Relaxed structures from a DFT study of a single Ir adatom at a B step (with a triangular microfacet), with Ge in every second site of its edge, of Ir(111)

They can include metastable forms and reference structures, such as a clean host or a free molecule. Learned potentials proposed many of the starting structures, and made any amorphous part.

A clean slab (Ge2Ir94), relaxed in r2SCAN+rVV10 with the first 48 atoms held:
96
Lattice="10.8442 0 0 0 12.7159 0 0 0 24.9" pbc="T T F"
Ir 0 4.624 2
Ir 2.711 4.624 2
Ir 5.422 4.624 2
Ir 8.133 4.624 2
Ir 1.356 6.936 2.409
Ir 4.067 6.936 2.409
Ir 6.778 6.936 2.409
Ir 9.489 6.936 2.409
Ir 0 9.248 2.817
Ir 2.711 9.248 2.817
Ir 5.422 9.248 2.817
Ir 8.133 9.248 2.817
Ir 1.356 11.56 3.226
Ir 4.067 11.56 3.226
Ir 6.778 11.56 3.226
Ir 9.489 11.56 3.226
Ir 0 1.156 3.635
Ir 2.711 1.156 3.635
Ir 5.422 1.156 3.635
Ir 8.133 1.156 3.635
Ir 1.356 3.468 4.043
Ir 4.067 3.468 4.043
Ir 6.778 3.468 4.043
Ir 9.489 3.468 4.043
Ir 0 5.78 4.452
Ir 2.711 5.78 4.452
Ir 5.422 5.78 4.452
Ir 8.133 5.78 4.452
Ir 1.356 8.092 4.861
Ir 4.067 8.092 4.861
Ir 6.778 8.092 4.861
Ir 9.489 8.092 4.861
Ir 0 10.404 5.27
Ir 2.711 10.404 5.27
Ir 5.422 10.404 5.27
Ir 8.133 10.404 5.27
Ir 1.356 0 5.678
Ir 4.067 0 5.678
Ir 6.778 0 5.678
Ir 9.489 0 5.678
Ir 0 2.312 6.087
Ir 2.711 2.312 6.087
Ir 5.422 2.312 6.087
Ir 8.133 2.312 6.087
Ir 1.356 4.624 6.496
Ir 4.067 4.624 6.496
Ir 6.778 4.624 6.496
Ir 9.489 4.624 6.496
Ir 0 6.93 6.876
Ir 2.711 6.93 6.876
Ir 5.422 6.93 6.876
Ir 8.133 6.93 6.876
Ir 1.356 9.237 7.302
Ir 4.067 9.236 7.303
Ir 6.778 9.237 7.302
Ir 9.489 9.236 7.303
Ir 2.714 11.56 7.687
Ir 5.42 11.56 7.687
Ir 8.136 11.56 7.687
Ir 10.842 11.56 7.687
Ir 1.356 1.142 8.104
Ir 4.067 1.148 8.116
Ir 6.778 1.142 8.104
Ir 9.489 1.148 8.116
Ir 2.715 3.448 8.5
Ir 5.418 3.448 8.5
Ir 8.137 3.448 8.5
Ir 10.841 3.448 8.5
Ir 1.356 5.786 8.915
Ir 4.067 5.785 8.918
Ir 6.778 5.786 8.915
Ir 9.489 5.785 8.918
Ir 0.005 8.135 9.389
Ir 2.706 8.135 9.389
Ir 5.427 8.135 9.389
Ir 8.129 8.135 9.389
Ir 4.067 10.426 9.698
Ir 9.489 10.426 9.698
Ir 1.356 10.452 9.714
Ir 6.778 10.452 9.714
Ir 0.004 0.005 10.11
Ir 2.707 0.005 10.11
Ir 5.426 0.005 10.11
Ir 8.129 0.005 10.11
Ir 1.356 2.295 10.512
Ir 4.067 2.33 10.51
Ir 6.778 2.295 10.512
Ir 9.489 2.33 10.51
Ir 0.035 4.561 10.903
Ir 2.677 4.561 10.903
Ir 5.457 4.561 10.903
Ir 8.099 4.561 10.903
Ir 1.356 6.84 11.286
Ge 4.067 6.79 11.337
Ir 6.778 6.84 11.286
Ge 9.489 6.79 11.337

A clean slab (Ge2Ir94), relaxed in PBEsol with the first 48 atoms held:
96
Lattice="10.834 0 0 0 12.704 0 0 0 24.8766" pbc="T T F"
Ir 0 4.62 1.998
Ir 2.708 4.62 1.998
Ir 5.417 4.62 1.998
Ir 8.125 4.62 1.998
Ir 1.354 6.929 2.406
Ir 4.063 6.929 2.406
Ir 6.771 6.929 2.406
Ir 9.48 6.929 2.406
Ir 0 9.239 2.815
Ir 2.708 9.239 2.815
Ir 5.417 9.239 2.815
Ir 8.125 9.239 2.815
Ir 1.354 11.549 3.223
Ir 4.063 11.549 3.223
Ir 6.771 11.549 3.223
Ir 9.48 11.549 3.223
Ir 0 1.155 3.631
Ir 2.708 1.155 3.631
Ir 5.417 1.155 3.631
Ir 8.125 1.155 3.631
Ir 1.354 3.465 4.04
Ir 4.063 3.465 4.04
Ir 6.771 3.465 4.04
Ir 9.48 3.465 4.04
Ir 0 5.775 4.448
Ir 2.708 5.775 4.448
Ir 5.417 5.775 4.448
Ir 8.125 5.775 4.448
Ir 1.354 8.084 4.856
Ir 4.063 8.084 4.856
Ir 6.771 8.084 4.856
Ir 9.48 8.084 4.856
Ir 0 10.394 5.265
Ir 2.708 10.394 5.265
Ir 5.417 10.394 5.265
Ir 8.125 10.394 5.265
Ir 1.354 0 5.673
Ir 4.063 0 5.673
Ir 6.771 0 5.673
Ir 9.48 0 5.673
Ir 0 2.31 6.081
Ir 2.708 2.31 6.081
Ir 5.417 2.31 6.081
Ir 8.125 2.31 6.081
Ir 1.354 4.62 6.49
Ir 4.063 4.62 6.49
Ir 6.771 4.62 6.49
Ir 9.48 4.62 6.49
Ir 0 6.925 6.871
Ir 2.709 6.925 6.871
Ir 5.417 6.925 6.871
Ir 8.126 6.925 6.871
Ir 1.354 9.23 7.295
Ir 4.063 9.228 7.296
Ir 6.771 9.23 7.295
Ir 9.48 9.228 7.296
Ir 2.711 11.549 7.681
Ir 5.415 11.549 7.681
Ir 8.128 11.549 7.681
Ir 10.832 11.549 7.681
Ir 1.354 1.143 8.095
Ir 4.063 1.147 8.105
Ir 6.771 1.143 8.095
Ir 9.48 1.147 8.105
Ir 2.712 3.446 8.492
Ir 5.413 3.446 8.492
Ir 8.129 3.446 8.492
Ir 10.83 3.446 8.492
Ir 1.354 5.779 8.906
Ir 4.063 5.778 8.91
Ir 6.771 5.779 8.906
Ir 9.48 5.778 8.91
Ir 0.006 8.126 9.377
Ir 2.703 8.126 9.377
Ir 5.423 8.126 9.377
Ir 8.12 8.126 9.377
Ir 1.354 10.442 9.702
Ir 4.063 10.419 9.687
Ir 6.771 10.442 9.702
Ir 9.48 10.419 9.687
Ir 0.003 0.005 10.098
Ir 2.705 0.005 10.098
Ir 5.42 0.005 10.098
Ir 8.122 0.005 10.098
Ir 1.354 2.292 10.5
Ir 4.063 2.323 10.498
Ir 6.771 2.292 10.5
Ir 9.48 2.323 10.498
Ir 0.034 4.554 10.892
Ir 2.675 4.554 10.892
Ir 5.451 4.554 10.892
Ir 8.092 4.554 10.892
Ir 1.354 6.827 11.271
Ge 4.063 6.784 11.337
Ir 6.771 6.827 11.271
Ge 9.48 6.784 11.337

A clean slab (Ge2Ir94), relaxed in RPBE with the first 48 atoms held:
96
Lattice="10.9924 0 0 0 12.8898 0 0 0 25.2404" pbc="T T F"
Ir 0 4.687 2.027
Ir 2.748 4.687 2.027
Ir 5.496 4.687 2.027
Ir 8.244 4.687 2.027
Ir 1.374 7.031 2.442
Ir 4.122 7.031 2.442
Ir 6.87 7.031 2.442
Ir 9.618 7.031 2.442
Ir 0 9.374 2.856
Ir 2.748 9.374 2.856
Ir 5.496 9.374 2.856
Ir 8.244 9.374 2.856
Ir 1.374 11.718 3.27
Ir 4.122 11.718 3.27
Ir 6.87 11.718 3.27
Ir 9.618 11.718 3.27
Ir 0 1.172 3.685
Ir 2.748 1.172 3.685
Ir 5.496 1.172 3.685
Ir 8.244 1.172 3.685
Ir 1.374 3.515 4.099
Ir 4.122 3.515 4.099
Ir 6.87 3.515 4.099
Ir 9.618 3.515 4.099
Ir 0 5.859 4.513
Ir 2.748 5.859 4.513
Ir 5.496 5.859 4.513
Ir 8.244 5.859 4.513
Ir 1.374 8.203 4.927
Ir 4.122 8.203 4.927
Ir 6.87 8.203 4.927
Ir 9.618 8.203 4.927
Ir 0 10.546 5.342
Ir 2.748 10.546 5.342
Ir 5.496 10.546 5.342
Ir 8.244 10.546 5.342
Ir 1.374 0 5.756
Ir 4.122 0 5.756
Ir 6.87 0 5.756
Ir 9.618 0 5.756
Ir 0 2.344 6.17
Ir 2.748 2.344 6.17
Ir 5.496 2.344 6.17
Ir 8.244 2.344 6.17
Ir 1.374 4.687 6.585
Ir 4.122 4.687 6.585
Ir 6.87 4.687 6.585
Ir 9.618 4.687 6.585
Ir 0 7.024 6.969
Ir 2.749 7.024 6.969
Ir 5.496 7.024 6.969
Ir 8.245 7.024 6.969
Ir 1.374 9.364 7.398
Ir 4.122 9.36 7.4
Ir 6.87 9.364 7.398
Ir 9.618 9.36 7.4
Ir 2.751 11.719 7.788
Ir 5.494 11.719 7.788
Ir 8.247 11.719 7.788
Ir 10.99 11.719 7.788
Ir 1.374 1.159 8.21
Ir 4.122 1.164 8.222
Ir 6.87 1.159 8.21
Ir 9.618 1.164 8.222
Ir 2.752 3.496 8.612
Ir 5.492 3.496 8.612
Ir 8.248 3.496 8.612
Ir 10.988 3.496 8.612
Ir 1.374 5.866 9.035
Ir 4.122 5.865 9.041
Ir 6.87 5.866 9.035
Ir 9.618 5.865 9.041
Ir 0.006 8.248 9.515
Ir 2.742 8.248 9.515
Ir 5.502 8.248 9.515
Ir 8.239 8.248 9.515
Ir 1.374 10.597 9.841
Ir 4.122 10.57 9.824
Ir 6.87 10.597 9.841
Ir 9.618 10.57 9.824
Ir 0.004 0.004 10.243
Ir 2.744 0.004 10.243
Ir 5.5 0.004 10.243
Ir 8.24 0.004 10.243
Ir 4.122 2.359 10.649
Ir 9.618 2.359 10.649
Ir 1.374 2.322 10.652
Ir 6.87 2.322 10.652
Ir 0.036 4.617 11.049
Ir 2.712 4.617 11.049
Ir 5.533 4.617 11.049
Ir 8.208 4.617 11.049
Ir 1.374 6.924 11.439
Ir 6.87 6.924 11.439
Ge 4.122 6.881 11.519
Ge 9.618 6.881 11.519
